Relaxed surfaces of NdIr2Zn9 (I41/amd)

Miller indices refer to the conventional cell with roughly a = 10.6 Å, c = 7.0 Å. A slab's termination, or an adsorbate's site, needn't be the most stable one. Unless it was free, the lattice is the bulk crystal's, which may come from another functional.

A (110) slab (16 Ir, 8 Nd and 72 Zn atoms), relaxed in r2SCAN with the first 52 atoms held:
96
Lattice="6.8822 0 0 0 14.785 0 0 0 30.305" pbc="T T F"
Zn 0.86 5.544 11.456
Nd 4.301 5.544 11.456
Nd 0.86 12.937 11.456
Zn 4.301 12.937 11.456
Zn 5.627 0.588 12.087
Zn 6.417 3.108 12.087
Zn 2.186 7.98 12.087
Zn 2.976 10.501 12.087
Zn 1.255 1.217 12.717
Zn 3.907 2.479 12.717
Zn 4.696 8.61 12.717
Zn 0.466 9.872 12.717
Ir 3.441 0 13.304
Ir 1.721 3.696 13.304
Ir 0 7.393 13.304
Ir 5.162 11.089 13.304
Zn 6.417 4.913 13.892
Zn 2.186 6.175 13.892
Zn 2.976 12.306 13.892
Zn 5.627 13.568 13.892
Zn 3.907 4.284 14.522
Zn 4.696 6.805 14.522
Zn 0.466 11.677 14.522
Zn 1.255 14.197 14.522
Zn 2.581 1.848 15.153
Nd 6.022 1.848 15.153
Nd 2.581 9.241 15.153
Zn 6.022 9.241 15.153
Zn 1.255 4.284 15.783
Zn 0.466 6.805 15.783
Zn 4.696 11.677 15.783
Zn 3.907 14.197 15.783
Zn 5.627 4.913 16.413
Zn 2.976 6.175 16.413
Zn 2.186 12.306 16.413
Zn 6.417 13.568 16.413
Ir 1.721 0 17.001
Ir 3.441 3.696 17.001
Ir 5.162 7.393 17.001
Ir 0 11.089 17.001
Zn 3.907 1.217 17.588
Zn 1.255 2.479 17.588
Zn 0.466 8.61 17.588
Zn 4.696 9.872 17.588
Zn 6.417 0.588 18.218
Zn 5.627 3.108 18.218
Zn 2.976 7.98 18.218
Zn 2.186 10.501 18.218
Nd 0.86 5.544 18.849
Zn 4.301 5.544 18.849
Zn 0.86 12.937 18.849
Nd 4.301 12.937 18.849
Zn 2.581 9.241 8.08
Nd 6.022 9.241 8.094
Zn 3.823 6.854 8.266
Zn 1.339 11.628 8.266
Zn 4.607 4.436 8.531
Zn 0.555 14.045 8.531
Zn 6.403 6.247 8.677
Zn 5.64 12.234 8.677
Zn 2.053 4.942 8.913
Zn 3.109 13.539 8.913
Ir 1.627 7.37 9.525
Ir 3.535 11.111 9.525
Ir 6.736 3.948 9.744
Ir 5.308 14.534 9.744
Zn 0.384 1.394 9.931
Zn 4.778 2.303 9.931
Zn 3.877 8.564 10.252
Zn 1.285 9.917 10.252
Zn 3.018 0.609 10.731
Zn 2.143 3.087 10.731
Zn 6.402 7.931 10.844
Zn 5.642 10.55 10.844
Zn 2.201 0.539 19.461
Zn 2.961 3.158 19.461
Zn 5.584 8.002 19.574
Zn 6.459 10.48 19.574
Zn 4.726 1.172 20.053
Zn 0.436 2.524 20.053
Zn 1.337 8.786 20.374
Zn 3.825 9.695 20.374
Ir 3.295 7.141 20.561
Ir 1.866 11.34 20.561
Ir 5.068 3.719 20.78
Ir 0.094 14.763 20.78
Zn 5.494 6.147 21.392
Zn 6.55 12.334 21.392
Zn 2.962 4.841 21.628
Zn 2.199 13.64 21.628
Zn 1.166 6.652 21.774
Zn 3.996 11.829 21.774
Zn 0.382 4.235 22.039
Zn 4.78 14.246 22.039
Nd 2.581 1.848 22.211
Zn 6.022 1.848 22.225

A (110) slab (16 Ir, 8 Nd and 72 Zn atoms), relaxed in r2SCAN with the first 50 atoms held:
96
Lattice="6.8822 0 0 0 14.785 0 0 0 30.305" pbc="T T F"
Zn 2.581 9.241 6.83
Nd 6.022 9.241 6.844
Zn 3.823 6.854 7.016
Zn 1.339 11.628 7.016
Zn 4.607 4.436 7.281
Zn 0.555 14.045 7.281
Zn 6.403 6.247 7.427
Zn 5.64 12.234 7.427
Zn 2.053 4.942 7.663
Zn 3.109 13.539 7.663
Ir 1.627 7.37 8.275
Ir 3.535 11.111 8.275
Ir 6.736 3.948 8.494
Ir 5.308 14.534 8.494
Zn 0.384 1.394 8.681
Zn 4.778 2.303 8.681
Zn 3.877 8.564 9.002
Zn 1.285 9.917 9.002
Zn 3.018 0.609 9.481
Zn 2.143 3.087 9.481
Zn 6.402 7.931 9.594
Zn 5.642 10.55 9.594
Zn 0.86 5.544 10.206
Nd 4.301 5.544 10.206
Nd 0.86 12.937 10.206
Zn 4.301 12.937 10.206
Zn 5.627 0.588 10.837
Zn 6.417 3.108 10.837
Zn 2.186 7.98 10.837
Zn 2.976 10.501 10.837
Zn 1.255 1.217 11.467
Zn 3.907 2.479 11.467
Zn 4.696 8.61 11.467
Zn 0.466 9.872 11.467
Ir 3.441 0 12.054
Ir 1.721 3.696 12.054
Ir 0 7.393 12.054
Ir 5.162 11.089 12.054
Zn 6.417 4.913 12.642
Zn 2.186 6.175 12.642
Zn 2.976 12.306 12.642
Zn 5.627 13.568 12.642
Zn 3.907 4.284 13.272
Zn 4.696 6.805 13.272
Zn 0.466 11.677 13.272
Zn 1.255 14.197 13.272
Zn 2.581 1.848 13.903
Nd 6.022 1.848 13.903
Nd 2.581 9.241 13.903
Zn 6.022 9.241 13.903
Zn 1.254 4.287 14.504
Zn 0.466 6.837 14.544
Zn 4.696 11.645 14.544
Zn 3.907 14.195 14.504
Zn 3.026 6.153 15.117
Zn 2.136 12.329 15.117
Zn 5.634 4.868 15.168
Zn 6.41 13.613 15.168
Ir 1.735 0.049 15.726
Ir 3.427 3.647 15.726
Ir 5.201 7.362 15.828
Ir 6.843 11.119 15.828
Zn 3.949 1.192 16.341
Zn 1.212 2.505 16.341
Zn 0.437 8.651 16.423
Zn 4.724 9.831 16.423
Zn 2.928 7.995 16.854
Zn 2.234 10.486 16.854
Zn 6.485 0.587 17.09
Zn 5.559 3.11 17.09
Zn 4.29 5.443 17.511
Nd 0.889 5.553 17.456
Nd 4.273 12.928 17.456
Zn 0.871 13.039 17.511
Zn 2.224 0.546 18.205
Zn 2.938 3.15 18.205
Zn 5.601 7.976 18.382
Zn 6.443 10.506 18.382
Zn 4.731 1.13 18.834
Zn 0.431 2.566 18.834
Zn 1.354 8.822 19.098
Zn 3.808 9.659 19.098
Ir 3.26 7.105 19.189
Ir 1.902 11.376 19.189
Ir 0.172 0.023 19.618
Ir 4.99 3.673 19.618
Zn 5.425 6.107 20.116
Zn 6.619 12.374 20.116
Zn 2.892 4.858 20.367
Zn 1.11 6.662 20.4
Zn 4.052 11.819 20.4
Zn 2.269 13.623 20.367
Zn 0.334 4.27 20.783
Zn 4.828 14.211 20.783
Nd 2.581 1.848 20.972
Zn 6.022 1.848 21.024

A (110) slab with Cl added as an adsorbate (1 Cl, 16 Ir, 8 Nd and 72 Zn atoms), relaxed in r2SCAN with the first 50 atoms held:
97
Lattice="6.8822 0 0 0 14.785 0 0 0 30.305" pbc="T T F"
Zn 2.581 9.241 6.83
Nd 6.022 9.241 6.844
Zn 3.823 6.854 7.016
Zn 1.339 11.628 7.016
Zn 4.607 4.436 7.281
Zn 0.555 14.045 7.281
Zn 6.403 6.247 7.427
Zn 5.64 12.234 7.427
Zn 2.053 4.942 7.663
Zn 3.109 13.539 7.663
Ir 1.627 7.37 8.275
Ir 3.535 11.111 8.275
Ir 6.736 3.948 8.494
Ir 5.308 14.534 8.494
Zn 0.384 1.394 8.681
Zn 4.778 2.303 8.681
Zn 3.877 8.564 9.002
Zn 1.285 9.917 9.002
Zn 3.018 0.609 9.481
Zn 2.143 3.087 9.481
Zn 6.402 7.931 9.594
Zn 5.642 10.55 9.594
Zn 0.86 5.544 10.206
Nd 4.301 5.544 10.206
Nd 0.86 12.937 10.206
Zn 4.301 12.937 10.206
Zn 5.627 0.588 10.837
Zn 6.417 3.108 10.837
Zn 2.186 7.98 10.837
Zn 2.976 10.501 10.837
Zn 1.255 1.217 11.467
Zn 3.907 2.479 11.467
Zn 4.696 8.61 11.467
Zn 0.466 9.872 11.467
Ir 3.441 0 12.054
Ir 1.721 3.696 12.054
Ir 0 7.393 12.054
Ir 5.162 11.089 12.054
Zn 6.417 4.913 12.642
Zn 2.186 6.175 12.642
Zn 2.976 12.306 12.642
Zn 5.627 13.568 12.642
Zn 3.907 4.284 13.272
Zn 4.696 6.805 13.272
Zn 0.466 11.677 13.272
Zn 1.255 14.197 13.272
Zn 2.581 1.848 13.903
Nd 6.022 1.848 13.903
Nd 2.581 9.241 13.903
Zn 6.022 9.241 13.903
Zn 1.254 4.29 14.503
Zn 0.468 6.836 14.545
Zn 4.691 11.649 14.547
Zn 3.91 14.199 14.515
Zn 3.022 6.162 15.111
Zn 2.137 12.326 15.124
Zn 5.634 4.878 15.171
Zn 6.408 13.602 15.165
Ir 1.736 0.041 15.727
Ir 3.424 3.663 15.727
Ir 5.195 7.381 15.808
Ir 6.836 11.11 15.827
Zn 1.217 2.502 16.33
Zn 3.946 1.2 16.351
Zn 0.436 8.644 16.426
Zn 4.714 9.844 16.431
Zn 2.925 7.996 16.848
Zn 2.231 10.484 16.84
Zn 6.455 0.591 17.047
Zn 5.559 3.116 17.089
Zn 4.297 5.443 17.503
Nd 0.91 5.55 17.463
Nd 4.28 12.939 17.514
Zn 0.859 13.026 17.51
Zn 2.202 0.603 18.199
Zn 2.957 3.143 18.208
Zn 5.594 7.937 18.363
Zn 6.421 10.482 18.384
Zn 0.443 2.564 18.809
Zn 4.726 1.117 18.861
Zn 1.342 8.779 19.077
Zn 3.815 9.636 19.091
Ir 3.262 7.087 19.181
Ir 1.881 11.314 19.179
Ir 0.122 -0.001 19.547
Ir 5.001 3.63 19.644
Zn 5.427 6.077 20.113
Zn 6.637 12.336 20.141
Zn 2.231 13.616 20.186
Zn 2.907 4.844 20.359
Zn 1.121 6.642 20.415
Zn 3.998 11.768 20.424
Zn 0.35 4.262 20.788
Zn 4.874 14.109 20.77
Zn 6.165 1.856 21.03
Nd 2.652 1.861 21.062
Cl 4.224 0.577 22.895

A (110) slab with Cl added as an adsorbate (1 Cl, 16 Ir, 8 Nd and 72 Zn atoms), relaxed in r2SCAN with the first 50 atoms held:
97
Lattice="6.8822 0 0 0 14.785 0 0 0 30.305" pbc="T T F"
Zn 2.581 9.241 6.83
Nd 6.022 9.241 6.844
Zn 3.823 6.854 7.016
Zn 1.339 11.628 7.016
Zn 4.607 4.436 7.281
Zn 0.555 14.045 7.281
Zn 6.403 6.247 7.427
Zn 5.64 12.234 7.427
Zn 2.053 4.942 7.663
Zn 3.109 13.539 7.663
Ir 1.627 7.37 8.275
Ir 3.535 11.111 8.275
Ir 6.736 3.948 8.494
Ir 5.308 14.534 8.494
Zn 0.384 1.394 8.681
Zn 4.778 2.303 8.681
Zn 3.877 8.564 9.002
Zn 1.285 9.917 9.002
Zn 3.018 0.609 9.481
Zn 2.143 3.087 9.481
Zn 6.402 7.931 9.594
Zn 5.642 10.55 9.594
Zn 0.86 5.544 10.206
Nd 4.301 5.544 10.206
Nd 0.86 12.937 10.206
Zn 4.301 12.937 10.206
Zn 5.627 0.588 10.837
Zn 6.417 3.108 10.837
Zn 2.186 7.98 10.837
Zn 2.976 10.501 10.837
Zn 1.255 1.217 11.467
Zn 3.907 2.479 11.467
Zn 4.696 8.61 11.467
Zn 0.466 9.872 11.467
Ir 3.441 0 12.054
Ir 1.721 3.696 12.054
Ir 0 7.393 12.054
Ir 5.162 11.089 12.054
Zn 6.417 4.913 12.642
Zn 2.186 6.175 12.642
Zn 2.976 12.306 12.642
Zn 5.627 13.568 12.642
Zn 3.907 4.284 13.272
Zn 4.696 6.805 13.272
Zn 0.466 11.677 13.272
Zn 1.255 14.197 13.272
Zn 2.581 1.848 13.903
Nd 6.022 1.848 13.903
Nd 2.581 9.241 13.903
Zn 6.022 9.241 13.903
Zn 1.25 4.28 14.509
Zn 0.466 6.834 14.539
Zn 4.69 11.646 14.543
Zn 3.903 14.193 14.506
Zn 3.024 6.158 15.114
Zn 2.137 12.32 15.114
Zn 5.63 4.872 15.167
Zn 6.411 13.597 15.156
Ir 1.734 0.038 15.734
Ir 3.417 3.66 15.734
Ir 5.202 7.364 15.828
Ir 6.844 11.1 15.811
Zn 3.937 1.204 16.332
Zn 1.21 2.502 16.357
Zn 0.439 8.639 16.431
Zn 4.718 9.835 16.42
Zn 2.929 7.999 16.843
Zn 2.229 10.485 16.853
Zn 6.449 0.593 17.035
Zn 5.574 3.116 17.073
Zn 4.298 5.439 17.522
Nd 0.901 5.561 17.456
Nd 4.251 12.935 17.459
Zn 0.849 13.031 17.497
Zn 2.205 0.57 18.216
Zn 2.95 3.117 18.221
Zn 5.589 7.974 18.378
Zn 6.43 10.511 18.359
Zn 4.721 1.146 18.838
Zn 0.417 2.537 18.864
Zn 1.336 8.827 19.094
Zn 3.794 9.68 19.075
Ir 3.251 7.125 19.18
Ir 1.871 11.378 19.187
Ir 0.111 14.779 19.539
Ir 5.025 3.664 19.602
Zn 5.389 6.119 20.134
Zn 6.579 12.357 20.117
Zn 2.913 4.84 20.313
Zn 2.229 13.642 20.31
Zn 1.134 6.693 20.423
Zn 4.005 11.822 20.419
Zn 0.321 4.358 20.687
Zn 4.795 14.206 20.747
Nd 2.486 1.832 21.1
Zn 5.976 1.808 21.095
Cl 0.591 2.122 23.049

A (110) slab with OH added as an adsorbate (1 H, 16 Ir, 8 Nd, 1 O and 72 Zn atoms), relaxed in r2SCAN with the first 50 atoms held:
98
Lattice="6.8822 0 0 0 14.785 0 0 0 30.305" pbc="T T F"
Zn 2.581 9.241 6.83
Nd 6.022 9.241 6.844
Zn 3.823 6.854 7.016
Zn 1.339 11.628 7.016
Zn 4.607 4.436 7.281
Zn 0.555 14.045 7.281
Zn 6.403 6.247 7.427
Zn 5.64 12.234 7.427
Zn 2.053 4.942 7.663
Zn 3.109 13.539 7.663
Ir 1.627 7.37 8.275
Ir 3.535 11.111 8.275
Ir 6.736 3.948 8.494
Ir 5.308 14.534 8.494
Zn 0.384 1.394 8.681
Zn 4.778 2.303 8.681
Zn 3.877 8.564 9.002
Zn 1.285 9.917 9.002
Zn 3.018 0.609 9.481
Zn 2.143 3.087 9.481
Zn 6.402 7.931 9.594
Zn 5.642 10.55 9.594
Zn 0.86 5.544 10.206
Nd 4.301 5.544 10.206
Nd 0.86 12.937 10.206
Zn 4.301 12.937 10.206
Zn 5.627 0.588 10.837
Zn 6.417 3.108 10.837
Zn 2.186 7.98 10.837
Zn 2.976 10.501 10.837
Zn 1.255 1.217 11.467
Zn 3.907 2.479 11.467
Zn 4.696 8.61 11.467
Zn 0.466 9.872 11.467
Ir 3.441 0 12.054
Ir 1.721 3.696 12.054
Ir 0 7.393 12.054
Ir 5.162 11.089 12.054
Zn 6.417 4.913 12.642
Zn 2.186 6.175 12.642
Zn 2.976 12.306 12.642
Zn 5.627 13.568 12.642
Zn 3.907 4.284 13.272
Zn 4.696 6.805 13.272
Zn 0.466 11.677 13.272
Zn 1.255 14.197 13.272
Zn 2.581 1.848 13.903
Nd 6.022 1.848 13.903
Nd 2.581 9.241 13.903
Zn 6.022 9.241 13.903
Zn 1.25 4.279 14.507
Zn 0.464 6.834 14.538
Zn 4.691 11.646 14.542
Zn 3.904 14.194 14.507
Zn 3.025 6.159 15.113
Zn 2.139 12.318 15.112
Zn 5.63 4.872 15.167
Zn 6.411 13.596 15.157
Ir 1.734 0.035 15.735
Ir 3.417 3.664 15.738
Ir 5.201 7.364 15.829
Ir 6.846 11.098 15.808
Zn 3.935 1.206 16.336
Zn 1.218 2.499 16.358
Zn 0.44 8.636 16.429
Zn 4.719 9.836 16.419
Zn 2.929 7.997 16.846
Zn 2.229 10.482 16.853
Zn 6.445 0.595 17.029
Zn 5.568 3.118 17.078
Nd 0.905 5.554 17.445
Zn 4.298 5.438 17.524
Nd 4.249 12.934 17.458
Zn 0.851 13.027 17.494
Zn 2.206 0.568 18.219
Zn 2.958 3.114 18.232
Zn 5.596 7.974 18.378
Zn 6.432 10.511 18.356
Zn 0.411 2.527 18.845
Zn 4.727 1.153 18.859
Zn 1.343 8.825 19.082
Zn 3.798 9.682 19.068
Ir 3.263 7.124 19.182
Ir 1.871 11.377 19.186
Ir 0.103 14.763 19.525
Ir 5.039 3.663 19.618
Zn 5.397 6.12 20.132
Zn 6.582 12.346 20.127
Zn 2.919 4.837 20.326
Zn 2.231 13.638 20.307
Zn 1.143 6.705 20.419
Zn 4.007 11.819 20.417
Zn 0.344 4.372 20.651
Zn 4.796 14.203 20.757
Nd 2.427 1.825 21.12
Zn 6.01 1.804 21.124
O 0.627 2.04 22.537
H 0.379 2.669 23.219

A (110) slab with OH added as an adsorbate (1 H, 16 Ir, 8 Nd, 1 O and 72 Zn atoms), relaxed in r2SCAN with the first 50 atoms held:
98
Lattice="6.8822 0 0 0 14.785 0 0 0 30.305" pbc="T T F"
Zn 2.581 9.241 6.83
Nd 6.022 9.241 6.844
Zn 3.823 6.854 7.016
Zn 1.339 11.628 7.016
Zn 4.607 4.436 7.281
Zn 0.555 14.045 7.281
Zn 6.403 6.247 7.427
Zn 5.64 12.234 7.427
Zn 2.053 4.942 7.663
Zn 3.109 13.539 7.663
Ir 1.627 7.37 8.275
Ir 3.535 11.111 8.275
Ir 6.736 3.948 8.494
Ir 5.308 14.534 8.494
Zn 0.384 1.394 8.681
Zn 4.778 2.303 8.681
Zn 3.877 8.564 9.002
Zn 1.285 9.917 9.002
Zn 3.018 0.609 9.481
Zn 2.143 3.087 9.481
Zn 6.402 7.931 9.594
Zn 5.642 10.55 9.594
Zn 0.86 5.544 10.206
Nd 4.301 5.544 10.206
Nd 0.86 12.937 10.206
Zn 4.301 12.937 10.206
Zn 5.627 0.588 10.837
Zn 6.417 3.108 10.837
Zn 2.186 7.98 10.837
Zn 2.976 10.501 10.837
Zn 1.255 1.217 11.467
Zn 3.907 2.479 11.467
Zn 4.696 8.61 11.467
Zn 0.466 9.872 11.467
Ir 3.441 0 12.054
Ir 1.721 3.696 12.054
Ir 0 7.393 12.054
Ir 5.162 11.089 12.054
Zn 6.417 4.913 12.642
Zn 2.186 6.175 12.642
Zn 2.976 12.306 12.642
Zn 5.627 13.568 12.642
Zn 3.907 4.284 13.272
Zn 4.696 6.805 13.272
Zn 0.466 11.677 13.272
Zn 1.255 14.197 13.272
Zn 2.581 1.848 13.903
Nd 6.022 1.848 13.903
Nd 2.581 9.241 13.903
Zn 6.022 9.241 13.903
Zn 1.254 4.292 14.504
Zn 0.471 6.837 14.545
Zn 4.692 11.648 14.544
Zn 3.908 14.198 14.512
Zn 3.021 6.171 15.111
Zn 2.137 12.32 15.119
Zn 5.633 4.885 15.168
Zn 6.408 13.597 15.163
Ir 1.735 0.031 15.735
Ir 3.422 3.674 15.731
Ir 5.196 7.389 15.803
Ir 6.838 11.106 15.825
Zn 3.936 1.209 16.338
Zn 1.224 2.496 16.33
Zn 0.44 8.642 16.43
Zn 4.712 9.85 16.438
Zn 2.229 10.483 16.848
Zn 2.93 7.998 16.857
Zn 6.459 0.588 17.041
Zn 5.573 3.117 17.067
Nd 0.913 5.546 17.465
Zn 4.301 5.455 17.503
Nd 4.268 12.944 17.494
Zn 0.855 13.023 17.513
Zn 2.206 0.598 18.21
Zn 2.957 3.144 18.21
Zn 5.592 7.95 18.358
Zn 6.417 10.493 18.387
Zn 4.744 1.143 18.822
Zn 0.434 2.548 18.827
Zn 1.348 8.782 19.074
Zn 3.818 9.658 19.105
Ir 3.274 7.097 19.193
Ir 1.869 11.324 19.185
Ir 0.109 0.001 19.551
Ir 5.026 3.66 19.606
Zn 5.444 6.098 20.119
Zn 6.621 12.347 20.143
Zn 2.216 13.621 20.234
Zn 2.921 4.846 20.353
Zn 1.134 6.644 20.424
Zn 3.979 11.788 20.445
Zn 4.827 14.128 20.727
Zn 0.363 4.254 20.789
Nd 2.71 1.866 21.048
Zn 6.126 1.86 21.079
O 4.507 0.951 22.259
H 4.743 0.655 23.143
